Relaxed structures from a DFT study of atomic F adsorbed on TiN(111), with a full layer of NH in the places of the next N

They can include metastable forms and reference structures, such as a clean host or a free molecule. Learned potentials proposed many of the starting structures, and made any amorphous part.

A slab (FH12N48O12Ti48), relaxed in r2SCAN+rVV10 with the first 48 atoms held:
121
Lattice="10.3475 0 0 -5.1737 8.9612 0 0 0 27" pbc="T T F"
O 1.725 0 5
O 6.898 0 5
O -0.862 1.494 5
O 4.311 1.494 5
O 1.725 2.987 5
O 6.898 2.987 5
O -0.862 4.481 5
O 4.311 4.481 5
O -3.449 5.974 5
O 1.725 5.974 5
O -0.862 7.468 5
O 4.311 7.468 5
Ti 3.449 0 5.95
Ti 8.623 0 5.95
Ti 0.862 1.494 5.95
Ti 6.036 1.494 5.95
Ti -1.725 2.987 5.95
Ti 3.449 2.987 5.95
Ti 0.862 4.481 5.95
Ti 6.036 4.481 5.95
Ti -1.725 5.974 5.95
Ti 3.449 5.974 5.95
Ti -4.311 7.468 5.95
Ti 0.862 7.468 5.95
N 0 0 7.17
N 5.174 0 7.17
N 2.587 1.494 7.17
N 7.761 1.494 7.17
N 0 2.987 7.17
N 5.174 2.987 7.17
N -2.587 4.481 7.17
N 2.587 4.481 7.17
N 0 5.974 7.17
N 5.174 5.974 7.17
N -2.587 7.468 7.17
N 2.587 7.468 7.17
Ti 1.725 0 8.389
Ti 6.898 0 8.389
Ti -0.862 1.494 8.389
Ti 4.311 1.494 8.389
Ti 1.725 2.987 8.389
Ti 6.898 2.987 8.389
Ti -0.862 4.481 8.389
Ti 4.311 4.481 8.389
Ti -3.449 5.974 8.389
Ti 1.725 5.974 8.389
Ti -0.862 7.468 8.389
Ti 4.311 7.468 8.389
N 3.451 0 9.61
N 8.621 0.001 9.61
N 0.862 1.495 9.61
N 6.03 1.495 9.611
N 3.45 2.989 9.61
N 8.621 2.987 9.61
N 0.866 4.477 9.611
N 6.036 4.483 9.61
N -1.723 5.973 9.61
N 3.451 5.976 9.61
N -4.308 7.473 9.609
N 0.863 7.466 9.61
Ti 10.341 0.004 10.827
Ti 2.589 1.497 10.825
Ti 7.748 1.495 10.824
Ti -0.006 2.987 10.828
Ti 5.176 2.996 10.832
Ti -2.585 4.482 10.841
Ti 2.594 4.487 10.832
Ti 0.007 5.964 10.824
Ti 5.182 5.988 10.821
Ti -2.58 7.464 10.827
Ti 2.587 7.47 10.841
Ti 0.004 8.956 10.827
N -0.851 1.494 12.047
N 4.312 1.495 12.045
N 1.726 2.988 12.046
N -0.868 7.478 12.047
N -3.45 8.96 12.036
N 6.902 0.003 12.051
N 6.901 2.986 12.051
N -0.861 4.485 12.051
N 4.305 4.47 12.051
N 1.722 5.976 12.051
N 6.897 5.974 12.05
N 4.312 7.467 12.05
Ti 3.435 0.038 13.329
Ti 8.636 0.003 13.29
Ti 0.902 1.5 13.33
Ti 6.05 1.495 13.28
Ti -1.719 2.996 13.285
Ti 0.857 4.494 13.28
Ti 6.035 4.48 13.284
Ti -1.729 5.987 13.29
Ti 3.45 5.973 13.284
Ti 0.867 7.477 13.286
Ti 6.035 7.466 13.276
Ti 3.426 2.947 13.356
N 2.583 1.486 14.298
N -2.589 4.483 14.348
N 5.173 5.973 14.348
N 2.59 7.467 14.348
N 7.765 1.495 14.351
N -0.006 2.992 14.351
N 5.181 2.988 14.354
N 2.585 4.487 14.354
N -0.001 5.979 14.351
N -2.589 7.467 14.351
N -5.173 8.959 14.351
N 0.007 8.959 14.351
H 0.103 0.011 15.363
H 5.124 0.011 15.365
H 7.778 1.482 15.366
H 0.034 2.95 15.365
H 5.162 2.956 15.368
H 2.566 4.455 15.368
H 7.755 4.485 15.363
H -0.018 5.984 15.366
H 5.18 5.986 15.362
H 2.593 7.465 15.363
H -2.628 7.566 15.362
H 2.307 0.999 15.742
F 2.1 0.634 16.638

A slab (FH12N48O12Ti48), relaxed in r2SCAN+rVV10 with the first 48 atoms held:
121
Lattice="10.3475 0 0 -5.1737 8.9612 0 0 0 27" pbc="T T F"
O 1.725 0 5
O 6.898 0 5
O -0.862 1.494 5
O 4.311 1.494 5
O 1.725 2.987 5
O 6.898 2.987 5
O -0.862 4.481 5
O 4.311 4.481 5
O -3.449 5.974 5
O 1.725 5.974 5
O -0.862 7.468 5
O 4.311 7.468 5
Ti 3.449 0 5.95
Ti 8.623 0 5.95
Ti 0.862 1.494 5.95
Ti 6.036 1.494 5.95
Ti -1.725 2.987 5.95
Ti 3.449 2.987 5.95
Ti 0.862 4.481 5.95
Ti 6.036 4.481 5.95
Ti -1.725 5.974 5.95
Ti 3.449 5.974 5.95
Ti -4.311 7.468 5.95
Ti 0.862 7.468 5.95
N 0 0 7.17
N 5.174 0 7.17
N 2.587 1.494 7.17
N 7.761 1.494 7.17
N 0 2.987 7.17
N 5.174 2.987 7.17
N -2.587 4.481 7.17
N 2.587 4.481 7.17
N 0 5.974 7.17
N 5.174 5.974 7.17
N -2.587 7.468 7.17
N 2.587 7.468 7.17
Ti 1.725 0 8.389
Ti 6.898 0 8.389
Ti -0.862 1.494 8.389
Ti 4.311 1.494 8.389
Ti 1.725 2.987 8.389
Ti 6.898 2.987 8.389
Ti -0.862 4.481 8.389
Ti 4.311 4.481 8.389
Ti -3.449 5.974 8.389
Ti 1.725 5.974 8.389
Ti -0.862 7.468 8.389
Ti 4.311 7.468 8.389
N 3.452 0.006 9.611
N 0.862 1.494 9.611
N 6.036 1.493 9.61
N 3.448 2.988 9.611
N 8.618 2.988 9.608
N 0.861 4.481 9.611
N 6.036 4.482 9.609
N -1.724 5.978 9.609
N 3.452 5.97 9.611
N -4.309 7.47 9.609
N 0.864 7.467 9.61
N 3.45 8.96 9.61
Ti 0.001 0 10.841
Ti 2.581 1.5 10.834
Ti 7.765 1.489 10.826
Ti -0.015 2.989 10.821
Ti 5.173 2.99 10.825
Ti -2.583 4.489 10.826
Ti 2.581 4.48 10.832
Ti 0.001 5.977 10.841
Ti 5.18 5.982 10.828
Ti -2.58 7.479 10.824
Ti 2.594 7.458 10.824
Ti 0.007 8.958 10.828
N 6.894 0.011 12.047
N -0.86 1.497 12.05
N 4.31 1.495 12.046
N 6.901 2.988 12.036
N -0.859 4.48 12.05
N 4.31 4.48 12.046
N 6.893 5.965 12.048
N 1.738 2.988 12.05
N 1.727 5.978 12.051
N -0.864 7.467 12.052
N 4.309 7.471 12.052
N -3.448 8.96 12.052
Ti 8.622 0.015 13.29
Ti 0.872 1.5 13.284
Ti 6.021 1.531 13.329
Ti -1.714 2.992 13.275
Ti 0.872 4.484 13.284
Ti 6.022 4.457 13.325
Ti -1.725 5.969 13.29
Ti 3.449 5.991 13.279
Ti -4.313 7.473 13.287
Ti 0.861 7.473 13.286
Ti -1.724 8.955 13.28
Ti 3.509 2.994 13.362
N 0.003 0.004 14.349
N 0.005 2.989 14.348
N 5.184 2.988 14.299
N 0.001 5.974 14.349
N 2.586 1.49 14.354
N 7.766 1.497 14.352
N -2.582 4.481 14.35
N 2.585 4.488 14.355
N 5.175 5.983 14.35
N -2.588 7.466 14.351
N 2.586 7.473 14.351
N 0.001 8.957 14.35
H 5.177 0.038 15.365
H 10.333 0.001 15.363
H 2.61 1.48 15.368
H 7.689 1.573 15.363
H -0.021 2.982 15.363
H 7.69 4.392 15.361
H 2.611 4.484 15.369
H 5.179 5.92 15.364
H -0.012 5.96 15.363
H -2.594 7.444 15.365
H 2.576 7.48 15.366
H 5.739 2.99 15.739
F 6.16 2.996 16.636

A slab (FH12N48O12Ti48), relaxed in r2SCAN+rVV10 with the first 48 atoms held:
121
Lattice="10.3475 0 0 -5.1737 8.9612 0 0 0 27" pbc="T T F"
O 1.725 0 5
O 6.898 0 5
O -0.862 1.494 5
O 4.311 1.494 5
O 1.725 2.987 5
O 6.898 2.987 5
O -0.862 4.481 5
O 4.311 4.481 5
O -3.449 5.974 5
O 1.725 5.974 5
O -0.862 7.468 5
O 4.311 7.468 5
Ti 3.449 0 5.95
Ti 8.623 0 5.95
Ti 0.862 1.494 5.95
Ti 6.036 1.494 5.95
Ti -1.725 2.987 5.95
Ti 3.449 2.987 5.95
Ti 0.862 4.481 5.95
Ti 6.036 4.481 5.95
Ti -1.725 5.974 5.95
Ti 3.449 5.974 5.95
Ti -4.311 7.468 5.95
Ti 0.862 7.468 5.95
N 0 0 7.17
N 5.174 0 7.17
N 2.587 1.494 7.17
N 7.761 1.494 7.17
N 0 2.987 7.17
N 5.174 2.987 7.17
N -2.587 4.481 7.17
N 2.587 4.481 7.17
N 0 5.974 7.17
N 5.174 5.974 7.17
N -2.587 7.468 7.17
N 2.587 7.468 7.17
Ti 1.725 0 8.389
Ti 6.898 0 8.389
Ti -0.862 1.494 8.389
Ti 4.311 1.494 8.389
Ti 1.725 2.987 8.389
Ti 6.898 2.987 8.389
Ti -0.862 4.481 8.389
Ti 4.311 4.481 8.389
Ti -3.449 5.974 8.389
Ti 1.725 5.974 8.389
Ti -0.862 7.468 8.389
Ti 4.311 7.468 8.389
N 3.444 0.002 9.611
N 8.622 0.002 9.61
N 0.864 1.496 9.61
N 6.034 1.494 9.61
N -1.721 2.983 9.611
N 3.449 2.99 9.61
N 0.864 4.482 9.61
N 6.037 4.48 9.61
N -1.723 5.973 9.61
N 3.452 5.98 9.609
N -4.31 7.468 9.61
N 0.861 7.469 9.61
Ti 0.002 0.004 10.825
Ti 5.161 0.002 10.824
Ti 2.589 1.503 10.832
Ti 7.755 1.494 10.827
Ti 0.007 2.994 10.832
Ti 5.176 2.988 10.841
Ti -2.58 4.471 10.824
Ti 2.595 4.495 10.821
Ti 0 5.976 10.841
Ti 5.18 5.971 10.827
Ti -2.583 7.463 10.827
Ti 2.581 7.472 10.827
N 1.725 0.002 12.046
N 6.91 0.001 12.047
N -0.861 1.495 12.045
N 4.31 4.481 12.05
N -3.455 5.985 12.047
N 1.725 5.973 12.05
N 4.311 7.466 12.036
N 4.314 1.492 12.051
N 1.718 2.977 12.052
N 6.899 2.992 12.051
N -0.865 4.482 12.051
N -0.859 7.471 12.051
Ti 3.464 0.002 13.279
Ti 8.663 0.007 13.329
Ti 6.042 1.502 13.286
Ti -1.731 3.001 13.28
Ti 3.448 2.987 13.285
Ti 0.863 4.479 13.284
Ti 6.032 4.494 13.29
Ti -1.72 5.983 13.286
Ti 3.448 5.973 13.276
Ti -4.326 7.506 13.33
Ti 0.876 7.47 13.29
Ti 0.839 1.453 13.357
N 5.172 2.99 14.349
N 2.586 4.479 14.348
N 0.003 5.974 14.349
N 5.17 8.955 14.298
N 5.178 0.002 14.351
N 2.594 1.495 14.354
N 7.755 1.499 14.351
N -0.003 2.994 14.354
N -2.588 4.485 14.351
N 5.171 5.974 14.351
N -2.58 7.466 14.351
N 2.588 7.465 14.35
H 2.577 1.46 15.368
H 7.795 1.458 15.365
H -0.024 2.962 15.368
H 5.169 2.991 15.364
H 2.592 4.491 15.362
H 7.742 4.489 15.366
H 0.006 5.972 15.364
H 5.131 6.069 15.362
H -2.632 7.48 15.365
H 2.692 7.481 15.362
H 0.017 8.95 15.366
H 4.88 8.477 15.74
F 4.661 8.117 16.636

A slab (FH12N48O12Ti48), relaxed in rev-vdW-DF2 with the first 48 atoms held:
121
Lattice="10.362 0 0 -5.181 8.9737 0 0 0 27.0378" pbc="T T F"
O 1.727 0 5.007
O 6.908 0 5.007
O -0.863 1.496 5.007
O 4.317 1.496 5.007
O 1.727 2.991 5.007
O 6.908 2.991 5.007
O -0.863 4.487 5.007
O 4.317 4.487 5.007
O -3.454 5.982 5.007
O 1.727 5.982 5.007
O -0.863 7.479 5.007
O 4.317 7.479 5.007
Ti 3.454 0 5.958
Ti 8.635 0 5.958
Ti 0.863 1.496 5.958
Ti 6.045 1.496 5.958
Ti -1.727 2.991 5.958
Ti 3.454 2.991 5.958
Ti 0.863 4.487 5.958
Ti 6.045 4.487 5.958
Ti -1.727 5.982 5.958
Ti 3.454 5.982 5.958
Ti -4.317 7.479 5.958
Ti 0.863 7.479 5.958
N 0 0 7.18
N 5.181 0 7.18
N 2.591 1.496 7.18
N 7.772 1.496 7.18
N 0 2.991 7.18
N 5.181 2.991 7.18
N -2.591 4.487 7.18
N 2.591 4.487 7.18
N 0 5.982 7.18
N 5.181 5.982 7.18
N -2.591 7.479 7.18
N 2.591 7.479 7.18
Ti 1.727 0 8.401
Ti 6.908 0 8.401
Ti -0.863 1.496 8.401
Ti 4.317 1.496 8.401
Ti 1.727 2.991 8.401
Ti 6.908 2.991 8.401
Ti -0.863 4.487 8.401
Ti 4.317 4.487 8.401
Ti -3.454 5.982 8.401
Ti 1.727 5.982 8.401
Ti -0.863 7.479 8.401
Ti 4.317 7.479 8.401
N 3.449 0.005 9.627
N 8.64 0.004 9.626
N 0.864 1.497 9.627
N 6.032 1.496 9.611
N -1.721 2.99 9.627
N 3.448 2.988 9.627
N 0.864 4.481 9.626
N 6.045 4.488 9.623
N -1.721 5.973 9.611
N 3.461 5.994 9.61
N -4.317 7.484 9.626
N 0.864 7.479 9.623
Ti 7.733 1.497 10.819
Ti 5.176 2.982 10.847
Ti 2.611 4.523 10.821
Ti -0.005 5.973 10.847
Ti 5.175 5.994 10.847
Ti -2.57 7.446 10.819
Ti 2.603 7.479 10.847
Ti 0.023 0.041 10.9
Ti 5.176 0.011 10.85
Ti 2.549 1.498 10.898
Ti 0.022 2.957 10.897
Ti -2.578 4.488 10.85
N 6.911 0.007 12.06
N 4.309 1.497 12.065
N 9.472 1.498 12.052
N 1.74 3.014 12.053
N 6.911 2.987 12.062
N -0.858 4.481 12.065
N 4.312 4.489 12.061
N -3.45 5.989 12.06
N 1.732 5.979 12.061
N -0.869 7.479 12.062
N 4.323 7.487 12.064
N -3.44 8.952 12.052
Ti 8.643 0.041 13.251
Ti 6.024 1.501 13.321
Ti 3.42 3.008 13.252
Ti 8.645 2.957 13.253
Ti 0.894 4.465 13.252
Ti 6.048 4.49 13.281
Ti -1.712 5.967 13.321
Ti 3.467 6.006 13.324
Ti -4.286 7.505 13.251
Ti 0.864 7.483 13.281
Ti -1.762 8.966 13.253
N 7.758 1.496 14.369
N 5.176 2.999 14.367
N 2.599 4.502 14.37
N 7.77 4.481 14.367
N 0.009 5.983 14.367
N 5.189 5.987 14.367
N -2.584 7.467 14.369
N 2.59 7.487 14.367
N -0.005 8.97 14.367
N 2.697 1.498 14.547
N -0.051 3.085 14.547
N 5.131 8.887 14.54
Ti 0.865 1.499 15.101
H 3.314 1.498 15.372
H 7.764 1.489 15.393
H 5.169 3.073 15.389
H -0.36 3.618 15.373
H 7.702 4.432 15.388
H 2.592 4.489 15.394
H 5.256 5.946 15.388
H 0.076 6.012 15.389
H -2.593 7.468 15.393
H 2.521 7.526 15.388
H 4.823 8.354 15.366
H -0.013 8.887 15.388
F 0.864 1.496 16.896

A slab (FH12N48O12Ti48), relaxed in vdW-DF2 with the first 48 atoms held:
121
Lattice="10.6041 0 0 -5.3021 9.1834 0 0 0 27.6696" pbc="T T F"
O 1.768 0 5.124
O 7.069 0 5.124
O -0.883 1.531 5.124
O 4.418 1.531 5.124
O 1.768 3.061 5.124
O 7.069 3.061 5.124
O -0.883 4.592 5.124
O 4.418 4.592 5.124
O -3.535 6.122 5.124
O 1.768 6.122 5.124
O -0.883 7.653 5.124
O 4.418 7.653 5.124
Ti 3.534 0 6.098
Ti 8.837 0 6.098
Ti 0.883 1.531 6.098
Ti 6.186 1.531 6.098
Ti -1.768 3.061 6.098
Ti 3.534 3.061 6.098
Ti 0.883 4.592 6.098
Ti 6.186 4.592 6.098
Ti -1.768 6.122 6.098
Ti 3.534 6.122 6.098
Ti -4.418 7.653 6.098
Ti 0.883 7.653 6.098
N 0 0 7.348
N 5.302 0 7.348
N 2.651 1.531 7.348
N 7.953 1.531 7.348
N 0 3.061 7.348
N 5.302 3.061 7.348
N -2.651 4.592 7.348
N 2.651 4.592 7.348
N 0 6.122 7.348
N 5.302 6.122 7.348
N -2.651 7.653 7.348
N 2.651 7.653 7.348
Ti 1.768 0 8.597
Ti 7.069 0 8.597
Ti -0.883 1.531 8.597
Ti 4.418 1.531 8.597
Ti 1.768 3.061 8.597
Ti 7.069 3.061 8.597
Ti -0.883 4.592 8.597
Ti 4.418 4.592 8.597
Ti -3.535 6.122 8.597
Ti 1.768 6.122 8.597
Ti -0.883 7.653 8.597
Ti 4.418 7.653 8.597
N 3.53 0.003 9.849
N 8.839 0.004 9.848
N 0.883 1.531 9.85
N 6.172 1.531 9.832
N -1.763 3.06 9.849
N 3.529 3.059 9.85
N 0.884 4.586 9.849
N 6.186 4.592 9.847
N -1.761 6.111 9.832
N 3.542 6.135 9.832
N -4.416 7.657 9.848
N 0.883 7.654 9.847
Ti 5.295 0.018 11.102
Ti 7.901 1.531 11.067
Ti 5.294 3.046 11.1
Ti -2.632 4.593 11.102
Ti 2.678 4.64 11.069
Ti -0.008 6.108 11.1
Ti 5.293 6.138 11.1
Ti -2.625 7.609 11.067
Ti 2.669 7.653 11.1
Ti 0.03 0.053 11.165
Ti 2.594 1.532 11.164
Ti 0.03 3.013 11.163
N 7.071 0.007 12.338
N 4.41 1.531 12.344
N 9.677 1.532 12.319
N 1.788 3.098 12.32
N 7.071 3.056 12.34
N -0.879 4.585 12.344
N 4.412 4.594 12.338
N -3.53 6.127 12.338
N 1.772 6.118 12.338
N -0.889 7.652 12.34
N 4.424 7.661 12.343
N -3.512 9.147 12.319
Ti 8.853 0.046 13.555
Ti 8.853 3.022 13.553
Ti 3.492 3.072 13.554
Ti 0.915 4.56 13.554
Ti 6.19 4.595 13.594
Ti -4.387 7.69 13.555
Ti 0.884 7.658 13.594
Ti -1.81 9.179 13.553
Ti 6.167 1.536 13.66
Ti -1.753 6.107 13.66
Ti 3.547 6.144 13.66
N 7.939 1.531 14.682
N 5.298 3.067 14.679
N 2.66 4.607 14.681
N 7.952 4.587 14.68
N 0.006 6.122 14.679
N 5.308 6.127 14.678
N -2.644 7.642 14.682
N 2.652 7.659 14.678
N -0.003 9.181 14.68
N 2.735 1.532 14.873
N -0.04 3.135 14.873
N 5.263 9.115 14.87
Ti 0.885 1.534 15.473
H 3.342 1.529 15.699
H 7.965 1.528 15.7
H 5.274 3.14 15.696
H -0.348 3.658 15.7
H 7.895 4.527 15.696
H 2.645 4.581 15.7
H 0.082 6.137 15.696
H 5.382 6.103 15.695
H -2.66 7.662 15.7
H 2.594 7.712 15.695
H 4.959 8.59 15.697
H -0.027 9.101 15.696
F 0.885 1.534 17.296

A slab (FH12N48O12Ti48), relaxed in RPBE with the first 48 atoms held:
121
Lattice="10.4686 0 0 -5.2343 9.066 0 0 0 27.3159" pbc="T T F"
O 1.745 0 5.059
O 6.979 0 5.059
O -0.872 1.512 5.059
O 4.361 1.512 5.059
O 1.745 3.022 5.059
O 6.979 3.022 5.059
O -0.872 4.533 5.059
O 4.361 4.533 5.059
O -3.489 6.044 5.059
O 1.745 6.044 5.059
O -0.872 7.555 5.059
O 4.361 7.555 5.059
Ti 3.489 0 6.02
Ti 8.724 0 6.02
Ti 0.872 1.512 6.02
Ti 6.107 1.512 6.02
Ti -1.745 3.022 6.02
Ti 3.489 3.022 6.02
Ti 0.872 4.533 6.02
Ti 6.107 4.533 6.02
Ti -1.745 6.044 6.02
Ti 3.489 6.044 6.02
Ti -4.361 7.555 6.02
Ti 0.872 7.555 6.02
N 0 0 7.254
N 5.234 0 7.254
N 2.617 1.512 7.254
N 7.852 1.512 7.254
N 0 3.022 7.254
N 5.234 3.022 7.254
N -2.617 4.533 7.254
N 2.617 4.533 7.254
N 0 6.044 7.254
N 5.234 6.044 7.254
N -2.617 7.555 7.254
N 2.617 7.555 7.254
Ti 1.745 0 8.487
Ti 6.979 0 8.487
Ti -0.872 1.512 8.487
Ti 4.361 1.512 8.487
Ti 1.745 3.022 8.487
Ti 6.979 3.022 8.487
Ti -0.872 4.533 8.487
Ti 4.361 4.533 8.487
Ti -3.489 6.044 8.487
Ti 1.745 6.044 8.487
Ti -0.872 7.555 8.487
Ti 4.361 7.555 8.487
N 3.485 0.004 9.725
N 8.727 0.004 9.724
N 0.872 1.512 9.727
N 6.094 1.511 9.709
N -1.74 3.021 9.725
N 3.484 3.02 9.725
N 0.873 4.528 9.724
N 6.107 4.534 9.721
N -1.739 6.034 9.709
N 3.497 6.057 9.708
N -4.361 7.56 9.724
N 0.872 7.556 9.721
Ti 7.81 1.512 10.929
Ti 2.64 4.573 10.93
Ti -2.595 7.52 10.929
Ti 0.025 0.044 11.016
Ti 5.229 0.013 10.962
Ti 2.572 1.513 11.013
Ti 0.024 2.985 11.012
Ti 5.229 3.01 10.959
Ti -2.602 4.534 10.962
Ti -0.007 6.034 10.959
Ti 5.227 6.056 10.959
Ti 2.631 7.555 10.959
N 6.982 0.007 12.182
N 4.352 1.512 12.188
N 9.565 1.513 12.171
N 1.76 3.049 12.172
N 6.983 3.018 12.184
N -0.867 4.525 12.188
N 4.356 4.534 12.182
N 1.749 6.04 12.182
N -3.486 6.05 12.182
N -0.878 7.556 12.184
N 4.368 7.565 12.188
N -3.473 9.04 12.171
Ti 8.731 0.042 13.385
Ti 3.453 3.039 13.384
Ti 8.734 2.985 13.384
Ti 0.905 4.511 13.384
Ti 6.11 4.536 13.416
Ti -4.329 7.583 13.385
Ti 0.872 7.56 13.416
Ti -1.782 9.056 13.384
Ti 6.085 1.516 13.463
Ti -1.729 6.027 13.463
Ti 3.503 6.068 13.464
N 7.837 1.511 14.506
N 5.231 3.028 14.505
N 2.626 4.549 14.506
N 7.85 4.528 14.505
N 0.007 6.044 14.505
N 5.24 6.047 14.505
N -2.61 7.543 14.506
N 2.616 7.561 14.505
N -0.004 9.062 14.505
N 2.709 1.513 14.697
N -0.044 3.103 14.697
N 5.19 8.989 14.694
Ti 0.873 1.513 15.282
H 3.325 1.51 15.518
H 7.849 1.505 15.527
H 5.219 3.097 15.524
H -0.355 3.634 15.519
H 2.617 4.533 15.526
H 7.785 4.477 15.523
H 5.304 6.009 15.523
H 0.072 6.068 15.524
H -2.621 7.55 15.527
H 2.551 7.598 15.523
H 4.882 8.456 15.516
H -0.015 8.981 15.523
F 0.873 1.512 17.095
